Relaxed surfaces of ZrTaSi (I4/mmm)

Miller indices refer to the conventional cell with roughly a = 3.9 Å, c = 14.2 Å. A slab's termination, or an adsorbate's site, needn't be the most stable one. Unless it was free, the lattice is the bulk crystal's, which may come from another functional.

A (001) slab (4 Si, 4 Ta and 4 Zr atoms), relaxed in r2SCAN:
12
Lattice="3.842 0 0 0 3.842 0 0 0 27.607" pbc="T T F"
Zr 0 0 7.706
Si 1.921 1.921 8.181
Ta 1.921 0 10.128
Ta 0 1.921 10.128
Si 1.921 1.921 12.082
Zr 0 0 12.705
Zr 1.921 1.921 14.902
Si 0 0 15.525
Ta 1.921 0 17.479
Ta 0 1.921 17.479
Si 0 0 19.426
Zr 1.921 1.921 19.901

A (001) slab with H added as an adsorbate (1 H, 16 Si, 16 Ta and 16 Zr atoms), relaxed in r2SCAN with the first 24 atoms held:
49
Lattice="7.6841 0 0 0 7.6841 0 0 0 27.607" pbc="T T F"
Zr 0 0 6.456
Zr 3.842 0 6.456
Zr 0 3.842 6.456
Zr 3.842 3.842 6.456
Si 1.921 1.921 6.931
Si 5.763 1.921 6.931
Si 1.921 5.763 6.931
Si 5.763 5.763 6.931
Ta 1.921 0 8.878
Ta 5.763 0 8.878
Ta 0 1.921 8.878
Ta 3.842 1.921 8.878
Ta 1.921 3.842 8.878
Ta 5.763 3.842 8.878
Ta 0 5.763 8.878
Ta 3.842 5.763 8.878
Si 1.921 1.921 10.832
Si 5.763 1.921 10.832
Si 1.921 5.763 10.832
Si 5.763 5.763 10.832
Zr 0 0 11.455
Zr 3.842 0 11.455
Zr 0 3.842 11.455
Zr 3.842 3.842 11.455
Zr 1.921 1.924 13.639
Zr 5.763 1.924 13.644
Zr 1.921 5.76 13.643
Zr 5.763 5.759 13.646
Si 3.851 0 14.272
Si 7.675 0 14.272
Si 0 3.838 14.284
Si 3.842 3.838 14.284
Ta 1.921 0.137 16.168
Ta 3.981 1.931 16.224
Ta 7.545 1.931 16.224
Ta 1.921 3.708 16.246
Ta 0.126 5.75 16.22
Ta 3.716 5.75 16.22
Ta 5.763 7.551 16.239
Ta 5.763 3.97 16.258
Si 0.077 7.675 18.11
Si 3.765 7.675 18.11
Si 3.882 3.836 18.218
Si 7.644 3.836 18.218
Zr 1.921 1.92 18.649
Zr 1.921 5.742 18.653
Zr 5.763 1.753 18.775
Zr 5.763 5.901 18.775
H 5.763 7.662 19.872

A (001) slab with H added as an adsorbate (1 H, 16 Si, 16 Ta and 16 Zr atoms), relaxed in r2SCAN with the first 24 atoms held:
49
Lattice="7.6841 0 0 0 7.6841 0 0 0 27.607" pbc="T T F"
Zr 0 0 6.456
Zr 3.842 0 6.456
Zr 0 3.842 6.456
Zr 3.842 3.842 6.456
Si 1.921 1.921 6.931
Si 5.763 1.921 6.931
Si 1.921 5.763 6.931
Si 5.763 5.763 6.931
Ta 1.921 0 8.878
Ta 5.763 0 8.878
Ta 0 1.921 8.878
Ta 3.842 1.921 8.878
Ta 1.921 3.842 8.878
Ta 5.763 3.842 8.878
Ta 0 5.763 8.878
Ta 3.842 5.763 8.878
Si 1.921 1.921 10.832
Si 5.763 1.921 10.832
Si 1.921 5.763 10.832
Si 5.763 5.763 10.832
Zr 0 0 11.455
Zr 3.842 0 11.455
Zr 0 3.842 11.455
Zr 3.842 3.842 11.455
Zr 5.763 1.921 13.641
Zr 1.921 5.763 13.641
Zr 5.763 5.763 13.649
Zr 1.921 1.921 13.651
Si 0.001 0.001 14.274
Si 3.841 0.001 14.274
Si 0.001 3.841 14.274
Si 3.841 3.841 14.274
Ta 1.921 0.003 16.23
Ta 5.763 0.007 16.224
Ta 0.003 1.921 16.23
Ta 3.839 1.921 16.23
Ta 1.921 3.839 16.23
Ta 5.763 3.836 16.224
Ta 0.007 5.763 16.224
Ta 3.836 5.763 16.224
Si 0.004 0.004 18.175
Si 3.838 0.004 18.175
Si 0.004 3.838 18.175
Si 3.838 3.838 18.175
Zr 5.763 1.921 18.673
Zr 1.921 5.763 18.673
Zr 5.763 5.763 18.655
Zr 1.921 1.921 18.891
H 1.921 1.921 20.807

A (001) slab with OH added as an adsorbate (1 H, 1 O, 16 Si, 16 Ta and 16 Zr atoms), relaxed in r2SCAN with the first 24 atoms held:
50
Lattice="7.6841 0 0 0 7.6841 0 0 0 27.607" pbc="T T F"
Zr 0 0 6.456
Zr 3.842 0 6.456
Zr 0 3.842 6.456
Zr 3.842 3.842 6.456
Si 1.921 1.921 6.931
Si 5.763 1.921 6.931
Si 1.921 5.763 6.931
Si 5.763 5.763 6.931
Ta 1.921 0 8.878
Ta 5.763 0 8.878
Ta 0 1.921 8.878
Ta 3.842 1.921 8.878
Ta 1.921 3.842 8.878
Ta 5.763 3.842 8.878
Ta 0 5.763 8.878
Ta 3.842 5.763 8.878
Si 1.921 1.921 10.832
Si 5.763 1.921 10.832
Si 1.921 5.763 10.832
Si 5.763 5.763 10.832
Zr 0 0 11.455
Zr 3.842 0 11.455
Zr 0 3.842 11.455
Zr 3.842 3.842 11.455
Zr 5.761 1.92 13.636
Zr 1.919 5.762 13.641
Zr 5.762 5.763 13.649
Zr 1.92 1.92 13.651
Si -0.001 0.003 14.28
Si 3.84 0.003 14.28
Si 3.84 3.838 14.28
Si 7.683 3.838 14.28
Ta 5.761 0.133 16.221
Ta 0.123 1.92 16.237
Ta 3.716 1.92 16.237
Ta 5.761 3.707 16.221
Ta 1.919 3.955 16.235
Ta 3.956 5.762 16.219
Ta 7.566 5.762 16.219
Ta 1.919 7.569 16.235
Si 0 3.843 18.177
Si 3.839 3.843 18.177
Si 0 7.681 18.177
Si 3.839 7.681 18.177
Zr 5.761 1.92 18.658
Zr 1.919 5.762 18.667
Zr 5.762 5.762 18.653
Zr 1.919 1.92 18.959
O 1.906 1.915 20.906
H 1.871 1.9 21.859

A (001) slab with OH added as an adsorbate (1 H, 1 O, 16 Si, 16 Ta and 16 Zr atoms), relaxed in r2SCAN with the first 24 atoms held:
50
Lattice="7.6841 0 0 0 7.6841 0 0 0 27.607" pbc="T T F"
Zr 0 0 6.456
Zr 3.842 0 6.456
Zr 0 3.842 6.456
Zr 3.842 3.842 6.456
Si 1.921 1.921 6.931
Si 5.763 1.921 6.931
Si 1.921 5.763 6.931
Si 5.763 5.763 6.931
Ta 1.921 0 8.878
Ta 5.763 0 8.878
Ta 0 1.921 8.878
Ta 3.842 1.921 8.878
Ta 1.921 3.842 8.878
Ta 5.763 3.842 8.878
Ta 0 5.763 8.878
Ta 3.842 5.763 8.878
Si 1.921 1.921 10.832
Si 5.763 1.921 10.832
Si 1.921 5.763 10.832
Si 5.763 5.763 10.832
Zr 0 0 11.455
Zr 3.842 0 11.455
Zr 0 3.842 11.455
Zr 3.842 3.842 11.455
Zr 1.925 1.922 13.644
Zr 5.759 1.923 13.646
Zr 1.926 5.764 13.64
Zr 5.759 5.764 13.643
Si 0.001 0.014 14.275
Si 3.839 0.001 14.289
Si 0.001 3.83 14.275
Si 3.838 3.843 14.288
Ta 1.937 0.154 16.227
Ta 1.938 3.692 16.224
Ta 5.749 3.977 16.22
Ta 0.149 5.764 16.161
Ta 5.749 7.552 16.221
Ta 3.984 1.923 16.262
Ta 7.543 1.923 16.252
Ta 3.702 5.767 16.256
Si 7.677 3.938 18.085
Si 7.676 7.583 18.083
Si 3.838 0.076 18.238
Si 3.836 3.786 18.234
Zr 1.94 5.77 18.652
Zr 5.722 5.768 18.655
Zr 1.702 1.941 18.851
Zr 5.946 1.939 18.855
O 7.66 1.864 20.321
H 7.661 0.984 20.719
